Li3BiS4 (I-42m)

Li3BiS4 was modelled from Cu3BiS4 (I-42m; itself a constructed crystal) by replacing Cu by Li.

We optimised the atoms and lattice with plane-wave r2SCAN in our DFT code, keeping the symmetry. For comparison we relaxed it with the hybrid HSE06 (our DFT code) and PBEsol (our DFT code).

Computing times, on virtual CPUs of a shared AMD EPYC server
Method | k-points | One run
r2SCAN (our DFT code) | 9×9×9 | 98 s on 1 CPU
PBEsol (our DFT code) | 9×9×9 | 66 s on 1 CPU
TM (VASP) | 9×9×9 | not given
r2SCAN+SOC (our DFT code) | 9×9×9 | 97 s on 2 CPUs
HSE06 (our DFT code) | 9×9×9 | 51 s on 12 CPUs
One run is the wall time to compute the 8-atom cell from scratch, at fixed geometry with those k-points, plus any analysis of its bands, orbitals and charges, which differs between methods.

Spin-orbit coupling is left out of the properties listed below, though the crystal holds Bi. The formation energy's elemental references include the S8 molecule.

The crystal is tetragonal (I-42m). Its primitive cell in fractional coordinates:
a, b, c = 6.848, 6.848, 6.848 Å; α, β, γ = 130.87°, 130.87°, 72.02°
S 0.1189 0.6216 0
S 0.3784 0.3784 0.4973
S 0.6216 0.1189 0
S 0.8811 0.8811 0.5027
Li 0.5 0.5 0
Li 0.25 0.75 0.5
Li 0.75 0.25 0.5
Bi 0 0 0

Li has 4 S at 2.41 to 2.48 Å; Bi has 4 S at 2.46 Å.

Property | Method and value
Band gap (eV) | r2SCAN gives 1.35, HSE06 gives 2.11, PBEsol gives 1.02
Formation energy (eV/atom) | r2SCAN gives −0.876, HSE06 gives −0.812, PBEsol gives −0.734
Volume per atom (Å³) | r2SCAN gives 22.45, HSE06 gives 22.42, PBEsol gives 21.92
Bulk modulus (GPa) | HSE06 gives 30, PBEsol gives 30
Harmonic-mean electron mass (m_e) | r2SCAN gives 0.770, HSE06 gives 0.765
Harmonic-mean hole mass (m_e) | r2SCAN gives 0.67, HSE06 gives 0.67, PBEsol gives 0.59

In r2SCAN the gap is indirect; the valence edge is mainly S p; the conduction edge is mainly S p and Bi s.

At 0 K, r2SCAN finds no imaginary vibration at the zone centre.